Relaxed structures from a DFT study of the coincidence interface of Ir(111) with Ti(0001)

They can include metastable forms and reference structures, such as a clean host or a free molecule. Learned potentials proposed many of the starting structures, and made any amorphous part.

A periodic cell (Ir95Ti52), relaxed in r2SCAN with the first 29 atoms held:
147
Lattice="10.8748 0 0 -5.4374 9.4178 0 -5.4374 3.1393 22.3239" pbc="T T T"
Ir -5.439 9.423 1.044
Ir -1.442 2.354 1.066
Ir 1.268 2.392 1.072
Ir 4.11 2.364 1.067
Ir 6.773 2.387 1.067
Ir 2.682 4.635 1.106
Ir 5.423 4.682 1.067
Ir -2.772 4.783 1.106
Ir 4.121 7.001 1.066
Ir -4.007 7.129 1.072
Ir 2.733 9.329 1.072
Ir 0.084 9.432 1.106
Ir -2.685 9.495 1.066
Ir -0.093 4.741 1.193
Ir 1.379 6.976 1.193
Ir -1.292 7.133 1.193
Ti -0.002 6.284 21.234
Ti -1.006 3.312 21.282
Ti 2.098 4.224 21.298
Ti -5.723 4.814 21.27
Ti -2.835 5.494 21.298
Ti 3.073 6.9 21.282
Ti -4.778 7.693 21.278
Ti -2.073 8.639 21.282
Ti 0.731 9.132 21.298
Ti -7.268 9.715 21.278
Ti -4.272 10.86 21.278
Ti -1.306 11.481 21.27
Ti -9.289 11.973 21.27
Ir -0.023 1.562 3.374
Ir 2.689 1.582 3.366
Ir 5.444 1.575 3.362
Ir 8.139 1.553 3.373
Ir -1.412 3.93 3.398
Ir 1.308 3.915 3.386
Ir 4.054 3.911 3.362
Ir 6.771 3.95 3.362
Ir -2.725 6.329 3.386
Ir -0.013 6.284 3.421
Ir 2.734 6.252 3.389
Ir 5.439 6.296 3.365
Ir 1.379 8.609 3.385
Ir 4.083 8.626 3.362
Ir -4.091 8.659 3.365
Ir -1.361 8.679 3.393
Ir 1.338 0.798 5.592
Ir 4.06 0.801 5.591
Ir 6.777 0.787 5.586
Ir 9.492 0.786 5.57
Ir -0.037 3.135 5.58
Ir 2.696 3.144 5.592
Ir 5.415 3.143 5.591
Ir 8.12 3.138 5.582
Ir -1.39 5.502 5.596
Ir 1.341 5.493 5.594
Ir 4.069 5.491 5.587
Ir 6.778 5.504 5.587
Ir 2.71 7.843 5.584
Ir -2.733 7.877 5.589
Ir -0.021 7.865 5.594
Ir 5.427 7.855 5.582
Ir 1.333 2.346 7.805
Ir 4.057 2.334 7.82
Ir -1.388 2.363 7.797
Ir 6.775 2.36 7.801
Ir -2.754 4.728 7.793
Ir -0.036 4.706 7.78
Ir 2.69 4.698 7.803
Ir 5.402 4.716 7.804
Ir -4.104 7.089 7.798
Ir -1.389 7.091 7.812
Ir 1.324 7.073 7.791
Ir 4.045 7.066 7.798
Ir -5.464 9.428 7.791
Ir -2.727 9.415 7.834
Ir -0.03 9.419 7.835
Ir 2.698 9.433 7.786
Ir -0.036 6.275 9.94
Ir -0.049 1.581 10.016
Ir 2.705 1.575 10.019
Ir 5.426 1.599 10.008
Ir 8.117 1.592 10.018
Ir 1.313 3.901 10.006
Ir 4.046 3.915 10.029
Ir 6.748 3.948 10.016
Ir -1.427 3.961 9.994
Ir 2.67 6.247 10.005
Ir -2.792 6.315 9.972
Ir 5.382 6.284 10.02
Ir 1.378 8.643 9.963
Ir 4.043 8.623 10.016
Ir -4.124 8.658 10.004
Ir -0.097 7.918 11.947
Ir -2.669 7.985 12.099
Ir 1.218 5.469 12.24
Ir -1.438 5.64 12.191
Ir -1.309 10.174 12.24
Ir -0.111 3.142 12.28
Ir 2.648 3.103 12.334
Ir -2.763 3.234 12.309
Ir 5.414 3.164 12.346
Ir 3.962 5.453 12.311
Ir -4.177 5.566 12.3
Ir 2.686 7.793 12.309
Ir -5.488 7.894 12.319
Ir -6.814 10.191 12.309
Ir -4.128 10.207 12.302
Ir 1.378 10.169 12.293
Ti -3.244 7.063 14.282
Ti -0.421 7.939 14.292
Ti -2.024 2.093 14.409
Ti 1.04 2.96 14.425
Ti 3.901 3.708 14.439
Ti -4.073 4.233 14.434
Ti -1.077 4.872 14.416
Ti 1.977 5.932 14.434
Ti -6.064 6.548 14.403
Ti -2.512 10.203 14.391
Ti 0.343 10.898 14.416
Ti 2.552 8.819 14.463
Ti -5.35 9.434 14.46
Ti 0.078 6.292 16.627
Ti -2.047 8.462 16.64
Ti -3.702 2.596 16.686
Ti -0.791 3.327 16.717
Ti 2.141 4.141 16.695
Ti 5.109 4.851 16.687
Ti -2.838 5.561 16.655
Ti 3.073 7.027 16.723
Ti -4.88 7.746 16.704
Ti 0.855 9.143 16.66
Ti -7.033 9.88 16.749
Ti -4.136 10.652 16.735
Ti -1.234 11.377 16.693
Ti -0.431 7.965 18.939
Ti 0.878 2.962 18.986
Ti 3.788 3.679 19.017
Ti -4.103 4.325 19.008
Ti -1.193 5.048 18.952
Ti 1.712 5.836 18.96
Ti -6.19 6.557 19.012
Ti -3.253 7.214 18.963
Ti 2.464 8.675 18.98
Ti -2.521 10.14 19.002
Ti 0.408 10.836 19.013
Ti -7.491 11.547 19.02
Ti -5.409 9.412 19.056

A periodic cell (Ir95Ti52), relaxed in r2SCAN with the first 29 atoms held:
147
Lattice="10.8748 0 0 -5.4374 9.4178 0 -5.4374 3.1393 22.3239" pbc="T T T"
Ir -5.439 9.423 1.044
Ir -1.442 2.354 1.066
Ir 1.268 2.392 1.072
Ir 4.11 2.364 1.067
Ir 6.773 2.387 1.067
Ir 2.682 4.635 1.106
Ir 5.423 4.682 1.067
Ir -2.772 4.783 1.106
Ir 4.121 7.001 1.066
Ir -4.007 7.129 1.072
Ir 2.733 9.329 1.072
Ir 0.084 9.432 1.106
Ir -2.685 9.495 1.066
Ir -0.093 4.741 1.193
Ir 1.379 6.976 1.193
Ir -1.292 7.133 1.193
Ti -0.002 6.284 21.234
Ti -1.006 3.312 21.282
Ti 2.098 4.224 21.298
Ti -5.723 4.814 21.27
Ti -2.835 5.494 21.298
Ti 3.073 6.9 21.282
Ti -4.778 7.693 21.278
Ti -2.073 8.639 21.282
Ti 0.731 9.132 21.298
Ti -7.268 9.715 21.278
Ti -4.272 10.86 21.278
Ti -1.306 11.481 21.27
Ti -9.289 11.973 21.27
Ir -0.019 1.562 3.363
Ir 2.7 1.579 3.368
Ir 5.459 1.572 3.361
Ir 8.159 1.553 3.364
Ir -1.394 3.915 3.401
Ir 1.317 3.912 3.386
Ir 4.065 3.909 3.359
Ir 6.779 3.941 3.374
Ir -2.71 6.333 3.398
Ir 0.001 6.283 3.42
Ir 2.747 6.25 3.387
Ir 5.45 6.295 3.364
Ir 1.392 8.609 3.387
Ir 4.096 8.626 3.363
Ir -4.079 8.658 3.363
Ir -1.346 8.677 3.387
Ir 1.361 0.798 5.583
Ir 4.075 0.806 5.587
Ir -0.018 3.134 5.587
Ir 2.715 3.138 5.588
Ir 5.435 3.142 5.589
Ir 8.141 3.136 5.585
Ir -4.076 5.502 5.585
Ir -1.366 5.501 5.593
Ir 1.364 5.485 5.594
Ir 4.088 5.486 5.585
Ir 2.733 7.838 5.584
Ir -5.428 7.853 5.58
Ir -2.715 7.874 5.592
Ir 0.006 7.861 5.594
Ir 1.358 10.202 5.588
Ir 4.075 10.197 5.58
Ir 1.372 2.336 7.818
Ir 4.064 2.338 7.833
Ir -1.356 2.361 7.791
Ir 6.795 2.366 7.799
Ir -2.733 4.723 7.797
Ir -0.002 4.698 7.789
Ir 2.718 4.672 7.808
Ir 5.429 4.704 7.798
Ir -4.083 7.077 7.794
Ir -1.365 7.08 7.791
Ir 1.368 7.062 7.789
Ir 4.078 7.061 7.796
Ir -5.42 9.427 7.802
Ir -2.715 9.444 7.832
Ir 0.001 9.436 7.808
Ir 2.732 9.425 7.797
Ir -0.023 1.572 10.005
Ir 5.446 1.574 10.01
Ir 8.151 1.587 10.014
Ir -1.389 3.947 9.988
Ir 1.358 3.87 9.989
Ir 4.072 3.891 10.006
Ir 6.777 3.931 10.01
Ir 2.71 6.227 10
Ir -2.743 6.321 9.985
Ir 0.003 6.277 9.959
Ir 5.425 6.265 10.013
Ir 1.399 8.643 9.996
Ir 4.093 8.614 10.019
Ir -4.061 8.667 10.015
Ir -1.315 8.654 9.993
Ir 2.714 2.985 12.238
Ir -0.059 3.113 12.236
Ir 1.299 5.409 12.205
Ir -1.378 5.585 12.17
Ir 0.107 7.806 12.198
Ir 5.432 3.126 12.292
Ir -2.727 3.225 12.299
Ir 4.011 5.435 12.3
Ir -4.115 5.56 12.296
Ir 2.77 7.779 12.268
Ir -5.43 7.867 12.303
Ir -2.68 7.943 12.253
Ir -6.776 10.171 12.309
Ir -4.103 10.2 12.293
Ir -1.267 10.177 12.296
Ir 1.446 10.198 12.309
Ti -2.089 2.075 14.4
Ti 1.002 2.999 14.404
Ti 3.81 3.746 14.363
Ti -4.146 4.225 14.415
Ti -1.171 4.859 14.413
Ti 1.801 6.025 14.426
Ti 4.689 6.588 14.397
Ti -3.367 7.066 14.407
Ti -0.66 8.031 14.417
Ti 2.373 8.821 14.423
Ti -5.402 9.443 14.423
Ti -2.596 10.231 14.378
Ti 0.287 10.903 14.415
Ti -0.018 6.297 16.644
Ti -3.758 2.612 16.68
Ti -0.845 3.338 16.708
Ti 2.09 4.171 16.67
Ti 5.045 4.862 16.667
Ti -2.896 5.545 16.676
Ti 2.98 7.048 16.72
Ti -4.986 7.759 16.726
Ti -2.151 8.511 16.708
Ti 0.789 9.165 16.68
Ti -7.106 9.874 16.728
Ti -4.221 10.668 16.724
Ti -1.307 11.406 16.662
Ti 0.846 2.978 18.978
Ti 3.76 3.687 19.008
Ti -4.14 4.33 19.01
Ti -1.23 5.051 18.959
Ti 1.679 5.844 18.958
Ti -6.231 6.555 19.009
Ti -3.293 7.212 18.979
Ti -0.46 7.968 18.959
Ti 2.444 8.685 18.984
Ti -5.438 9.425 19.049
Ti -2.555 10.174 19.006
Ti 0.366 10.849 19.011
Ti -7.52 11.55 19.011

A slab (Ir96Ti52), relaxed in r2SCAN with the first 29 atoms held:
148
Lattice="10.8748 0 0 -5.4374 9.4178 0 0 0 33.2541" pbc="T T F"
Ti -0.002 6.283 13.327
Ti 9.044 0.297 13.372
Ti 1.165 1.442 13.372
Ti 4.131 2.063 13.364
Ti 7.023 2.555 13.364
Ti -1.006 3.312 13.376
Ti 2.098 4.224 13.391
Ti 5.151 4.814 13.364
Ti -2.836 5.494 13.391
Ti 3.073 6.899 13.376
Ti 6.097 7.693 13.372
Ti -2.073 8.638 13.376
Ti 0.731 9.132 13.391
Ir 4.121 0.723 15.484
Ir 6.868 0.85 15.489
Ir 2.733 3.051 15.489
Ir 5.435 3.144 15.462
Ir 0.084 3.154 15.523
Ir 8.19 3.216 15.484
Ir -1.327 5.504 15.484
Ir 1.336 5.526 15.484
Ir 3.995 5.493 15.484
Ir 6.706 5.531 15.489
Ir -2.756 7.774 15.523
Ir -0.015 7.821 15.484
Ir 2.666 7.923 15.523
Ir 1.379 0.697 15.61
Ir 9.582 0.854 15.61
Ir 5.345 7.881 15.61
Ti -0.002 0.005 6.64
Ti 0.825 2.902 6.619
Ti -1.244 5.074 6.625
Ti 1.666 5.813 6.625
Ti -3.344 7.258 6.619
Ti -0.429 7.963 6.625
Ti 2.513 8.691 6.619
Ti 2.904 0.749 6.66
Ti 5.838 1.465 6.658
Ti 8.775 2.15 6.66
Ti 3.78 3.635 6.658
Ti 6.688 4.332 6.658
Ti 4.627 6.533 6.66
Ti -0.852 3.386 8.746
Ti 2.067 4.106 8.737
Ti -2.923 5.58 8.737
Ti -0.002 6.283 8.748
Ti 2.932 6.996 8.746
Ti -2.087 8.468 8.746
Ti 0.849 9.164 8.737
Ti 9.203 0.444 8.769
Ti 1.213 1.231 8.769
Ti 4.168 1.939 8.777
Ti 7.112 2.649 8.777
Ti 5.026 4.844 8.777
Ti 5.89 7.757 8.769
Ti 2.871 0.744 11.115
Ti 5.814 1.42 11.124
Ti 8.796 2.123 11.115
Ti 0.839 2.978 11.091
Ti 3.753 3.678 11.124
Ti 6.739 4.334 11.124
Ti -1.247 5.039 11.075
Ti 1.698 5.827 11.075
Ti 4.639 6.565 11.115
Ti -3.285 7.207 11.091
Ti -0.457 7.984 11.075
Ti 2.44 8.664 11.091
Ti -0.002 0.005 11.153
Ir -0.002 0.005 17.834
Ir 5.451 0.017 17.779
Ir 8.162 0.047 17.802
Ir 1.39 2.331 17.802
Ir 4.093 2.348 17.783
Ir -1.35 2.399 17.804
Ir 6.795 2.38 17.783
Ir 0.018 4.713 17.776
Ir 2.72 4.694 17.779
Ir 5.417 4.704 17.783
Ir 8.135 4.721 17.779
Ir -1.372 7.051 17.776
Ir 1.348 7.086 17.776
Ir 4.036 7.059 17.804
Ir 6.754 7.054 17.802
Ir -2.692 9.393 17.804
Ir 0.002 1.579 20.01
Ir 2.729 1.56 20.001
Ir 5.444 1.573 19.995
Ir 8.16 1.592 20.001
Ir -1.36 3.944 19.997
Ir 1.357 3.922 19.998
Ir 4.07 3.922 19.995
Ir 6.791 3.938 19.995
Ir -2.727 6.286 19.998
Ir -0.002 6.283 19.995
Ir 2.703 6.277 19.997
Ir 5.417 6.28 20.001
Ir -4.079 8.632 20.01
Ir -1.349 8.629 19.997
Ir 1.363 8.641 19.998
Ir 4.07 8.64 20.01
Ir 1.36 0.79 22.225
Ir 4.078 0.79 22.22
Ir 6.795 0.789 22.22
Ir 9.512 0.792 22.225
Ir -0.002 3.148 22.224
Ir 2.716 3.144 22.22
Ir 5.435 3.144 22.214
Ir 8.152 3.146 22.22
Ir -1.361 5.499 22.223
Ir 1.357 5.499 22.223
Ir 4.075 5.496 22.22
Ir 6.795 5.499 22.22
Ir -2.718 7.851 22.224
Ir -0.002 7.852 22.223
Ir 2.713 7.851 22.224
Ir 5.434 7.851 22.225
Ir -0.002 0.005 24.43
Ir 2.719 0.003 24.43
Ir 5.437 0.005 24.431
Ir 8.154 0.006 24.431
Ir -1.361 2.362 24.43
Ir 1.358 2.359 24.431
Ir 4.078 2.358 24.429
Ir 6.795 2.361 24.429
Ir -2.722 4.715 24.431
Ir -0.002 4.715 24.432
Ir 2.716 4.712 24.431
Ir 5.434 4.713 24.429
Ir -4.081 7.067 24.431
Ir -1.36 7.068 24.432
Ir 1.356 7.067 24.432
Ir 4.073 7.067 24.43
Ir -0.003 1.575 26.601
Ir 2.716 1.574 26.601
Ir 5.437 1.575 26.6
Ir 8.155 1.575 26.601
Ir -1.364 3.93 26.602
Ir 1.355 3.927 26.603
Ir 4.075 3.927 26.6
Ir 6.793 3.93 26.6
Ir -2.721 6.286 26.603
Ir -0.002 6.283 26.603
Ir 2.717 6.281 26.602
Ir 5.435 6.284 26.601
Ir -4.08 8.638 26.601
Ir -1.36 8.639 26.602
Ir 1.36 8.637 26.603
Ir 4.076 8.637 26.601

A slab (Ir96Ti52, net moment 14.1 μB), relaxed in r2SCAN with the first 29 atoms held:
148
Lattice="10.8748 0 0 -5.4374 9.4178 0 0 0 33.2541" pbc="T T F"
Ti -0.003 6.283 13.327
Ti 9.043 0.296 13.372
Ti 1.165 1.442 13.372
Ti 4.131 2.063 13.364
Ti 7.023 2.554 13.364
Ti -1.007 3.311 13.376
Ti 2.097 4.223 13.391
Ti 5.151 4.813 13.364
Ti -2.836 5.494 13.391
Ti 3.072 6.899 13.376
Ti 6.096 7.692 13.372
Ti -2.074 8.638 13.376
Ti 0.731 9.131 13.391
Ir 4.12 0.722 15.484
Ir 6.867 0.85 15.489
Ir 2.732 3.05 15.489
Ir 5.435 3.143 15.462
Ir 0.083 3.153 15.523
Ir 8.189 3.216 15.484
Ir -1.328 5.503 15.484
Ir 1.335 5.525 15.484
Ir 3.995 5.492 15.484
Ir 6.705 5.531 15.489
Ir -2.756 7.773 15.523
Ir -0.016 7.82 15.484
Ir 2.665 7.922 15.523
Ir 1.378 0.697 15.61
Ir 9.582 0.854 15.61
Ir 5.344 7.88 15.61
Ti -0.003 0.004 6.591
Ti 2.903 0.747 6.613
Ti 5.836 1.453 6.614
Ti 8.776 2.149 6.613
Ti 0.826 2.9 6.58
Ti 3.77 3.641 6.614
Ti 6.698 4.336 6.614
Ti -1.258 5.07 6.58
Ti 1.675 5.802 6.58
Ti 4.625 6.534 6.613
Ti -3.347 7.256 6.58
Ti -0.426 7.976 6.58
Ti 2.512 8.692 6.58
Ti -0.854 3.388 8.741
Ti 2.063 4.103 8.738
Ti -2.924 5.584 8.738
Ti -0.003 6.283 8.729
Ti 2.929 6.993 8.741
Ti -2.084 8.467 8.741
Ti 0.852 9.162 8.738
Ti 9.209 0.445 8.762
Ti 1.211 1.224 8.762
Ti 4.166 1.941 8.768
Ti 7.11 2.646 8.768
Ti 5.027 4.843 8.768
Ti 5.885 7.761 8.762
Ti 2.871 0.747 11.118
Ti 5.812 1.422 11.127
Ti 8.791 2.122 11.118
Ti 0.837 2.975 11.094
Ti 3.755 3.678 11.127
Ti 6.737 4.331 11.127
Ti -1.244 5.042 11.077
Ti 1.693 5.828 11.077
Ti 4.641 6.561 11.118
Ti -3.287 7.209 11.094
Ti -0.457 7.978 11.077
Ti 2.442 8.664 11.094
Ti -0.003 0.004 11.156
Ir -0.003 0.004 17.834
Ir 5.45 0.017 17.779
Ir 8.161 0.046 17.802
Ir 1.389 2.331 17.802
Ir 4.093 2.348 17.783
Ir -1.35 2.398 17.804
Ir 6.795 2.38 17.783
Ir 0.018 4.712 17.776
Ir 2.719 4.693 17.779
Ir 5.416 4.703 17.783
Ir 8.135 4.72 17.779
Ir -1.373 7.05 17.776
Ir 1.347 7.086 17.776
Ir 4.035 7.058 17.804
Ir 6.754 7.053 17.802
Ir -2.693 9.392 17.804
Ir 0.002 1.578 20.01
Ir 2.728 1.56 20.001
Ir 5.444 1.572 19.995
Ir 8.159 1.591 20.001
Ir -1.36 3.944 19.997
Ir 1.357 3.922 19.998
Ir 4.069 3.921 19.995
Ir 6.791 3.937 19.995
Ir -2.727 6.286 19.998
Ir -0.003 6.283 19.995
Ir 2.702 6.277 19.997
Ir 5.417 6.279 20.001
Ir -4.079 8.631 20.01
Ir -1.35 8.628 19.997
Ir 1.362 8.641 19.998
Ir 4.069 8.639 20.01
Ir 1.359 0.789 22.225
Ir 4.077 0.789 22.22
Ir 6.794 0.789 22.22
Ir 9.512 0.791 22.225
Ir -0.003 3.147 22.224
Ir 2.715 3.143 22.22
Ir 5.435 3.143 22.214
Ir 8.152 3.145 22.22
Ir -1.362 5.498 22.223
Ir 1.356 5.498 22.223
Ir 4.075 5.496 22.22
Ir 6.794 5.498 22.22
Ir -2.718 7.851 22.224
Ir -0.003 7.852 22.223
Ir 2.713 7.851 22.224
Ir 5.433 7.85 22.225
Ir -0.003 0.004 24.43
Ir 2.718 0.003 24.43
Ir 5.436 0.004 24.431
Ir 8.153 0.006 24.43
Ir -1.362 2.361 24.43
Ir 1.358 2.358 24.43
Ir 4.077 2.358 24.429
Ir 6.794 2.361 24.429
Ir -2.722 4.715 24.431
Ir -0.003 4.714 24.433
Ir 2.715 4.712 24.431
Ir 5.433 4.712 24.429
Ir -1.361 7.067 24.433
Ir 1.356 7.067 24.433
Ir 4.073 7.066 24.43
Ir 6.793 7.066 24.43
Ir -0.003 1.574 26.601
Ir 2.716 1.573 26.601
Ir 5.436 1.574 26.601
Ir 8.154 1.574 26.601
Ir -1.364 3.929 26.603
Ir 1.355 3.927 26.603
Ir 4.075 3.926 26.601
Ir 6.793 3.93 26.601
Ir -2.722 6.285 26.603
Ir -0.003 6.283 26.604
Ir 2.716 6.281 26.603
Ir 5.434 6.283 26.601
Ir -4.081 8.638 26.601
Ir -1.36 8.639 26.603
Ir 1.359 8.636 26.603
Ir 4.076 8.637 26.601

A slab (Ir96Ti52), relaxed in r2SCAN with the first 29 atoms held:
148
Lattice="10.8748 0 0 -5.4374 9.4178 0 0 0 33.1545" pbc="T T F"
Ti -0.002 6.284 15.545
Ti 9.044 0.297 15.59
Ti 1.166 1.443 15.59
Ti 4.131 2.064 15.582
Ti 7.023 2.555 15.582
Ti -1.006 3.312 15.593
Ti 2.098 4.224 15.609
Ti 5.152 4.814 15.582
Ti -2.835 5.494 15.609
Ti 3.073 6.9 15.593
Ti 6.097 7.693 15.59
Ti -2.073 8.639 15.593
Ti 0.731 9.132 15.609
Ir 4.121 0.723 17.701
Ir 6.868 0.85 17.707
Ir 2.733 3.051 17.707
Ir 5.435 3.144 17.68
Ir 0.084 3.154 17.741
Ir 8.19 3.217 17.701
Ir -1.327 5.504 17.702
Ir 1.336 5.526 17.702
Ir 3.996 5.493 17.701
Ir 6.706 5.532 17.707
Ir -2.755 7.774 17.741
Ir -0.015 7.821 17.702
Ir 2.666 7.923 17.741
Ir 1.379 0.698 17.828
Ir 9.583 0.854 17.828
Ir 5.345 7.881 17.828
Ir -0.416 8 6.137
Ir 6.469 0.856 6.629
Ir 3.79 0.955 6.618
Ir 0.825 5.604 6.605
Ir -1.861 5.748 6.605
Ir 2.255 7.87 6.606
Ir -3.111 8.112 6.622
Ir 9.134 0.895 6.762
Ir 0.955 0.978 6.765
Ir -0.46 3.27 6.76
Ir 2.313 3.266 6.78
Ir 5.092 3.282 6.81
Ir 7.755 3.31 6.775
Ir 3.629 5.58 6.799
Ir 6.346 5.695 6.805
Ir 4.995 7.992 6.776
Ti -0.423 7.978 8.379
Ti 2.793 0.62 8.687
Ti 5.652 1.494 8.732
Ti -1.087 5.026 8.666
Ti 1.793 5.959 8.702
Ti -3.283 7.076 8.714
Ti 2.466 8.882 8.677
Ti 8.775 2.238 8.774
Ti 0.877 2.874 8.775
Ti 3.714 3.708 8.799
Ti 6.655 4.277 8.801
Ti 4.686 6.544 8.796
Ti 5.386 9.409 8.773
Ti -0.04 6.33 10.927
Ti -2.036 8.48 10.944
Ti 0.815 9.132 10.941
Ti 4.085 1.958 11.036
Ti 2.05 4.188 11.036
Ti -2.892 5.489 11.016
Ti 2.976 7.072 11.021
Ti 9.216 0.474 11.062
Ti 1.231 1.221 11.066
Ti 7.065 2.593 11.05
Ti -0.855 3.39 11.05
Ti 5.025 4.845 11.052
Ti 5.933 7.753 11.055
Ti 2.873 0.717 13.32
Ti 5.802 1.409 13.323
Ti 8.791 2.138 13.336
Ti 0.85 2.968 13.312
Ti 3.754 3.676 13.343
Ti 6.744 4.327 13.342
Ti -1.212 5.058 13.28
Ti 1.677 5.854 13.27
Ti 4.641 6.562 13.333
Ti -3.265 7.213 13.282
Ti -0.452 7.975 13.252
Ti 2.429 8.69 13.291
Ti 10.862 0.002 13.378
Ir 5.452 0.017 20
Ir 8.163 0.047 20.023
Ir 1.389 2.331 20.023
Ir 4.094 2.347 20.002
Ir -1.349 2.399 20.024
Ir 6.796 2.381 20.002
Ir 0.017 4.714 19.997
Ir 2.719 4.693 20
Ir 5.416 4.704 20.002
Ir 8.135 4.722 20
Ir -1.371 7.052 19.997
Ir 1.348 7.085 19.997
Ir 4.036 7.059 20.024
Ir 6.754 7.055 20.023
Ir -2.693 9.393 20.024
Ir -0.002 0.005 20.056
Ir 0.002 1.579 22.233
Ir 2.729 1.562 22.225
Ir 5.443 1.572 22.219
Ir 8.159 1.591 22.225
Ir -1.36 3.943 22.222
Ir 1.357 3.923 22.223
Ir 4.07 3.923 22.219
Ir 6.793 3.937 22.219
Ir -2.726 6.287 22.223
Ir -0.002 6.283 22.219
Ir 2.704 6.277 22.222
Ir 5.418 6.279 22.225
Ir -4.078 8.632 22.233
Ir -1.35 8.629 22.222
Ir 1.363 8.641 22.223
Ir 4.07 8.639 22.233
Ir 1.36 0.789 24.43
Ir 4.082 0.789 24.424
Ir 6.796 0.791 24.424
Ir 9.512 0.792 24.43
Ir -0.003 3.148 24.43
Ir 2.717 3.142 24.425
Ir 5.435 3.144 24.417
Ir 8.151 3.149 24.424
Ir -1.361 5.501 24.429
Ir 1.355 5.497 24.429
Ir 4.073 5.494 24.424
Ir 6.793 5.499 24.425
Ir -2.717 7.852 24.431
Ir 0 7.852 24.429
Ir 2.714 7.85 24.43
Ir 5.433 7.851 24.43
Ir -0.002 0.005 26.597
Ir 2.719 0.004 26.599
Ir 5.436 0.007 26.6
Ir 8.152 0.007 26.599
Ir -1.362 2.362 26.599
Ir 1.36 2.36 26.599
Ir 4.077 2.358 26.598
Ir 6.795 2.361 26.598
Ir -0.003 4.714 26.604
Ir 2.718 4.712 26.6
Ir 5.434 4.713 26.598
Ir 8.152 4.713 26.6
Ir -1.361 7.069 26.604
Ir 1.357 7.067 26.604
Ir 4.074 7.067 26.599
Ir 6.794 7.066 26.599
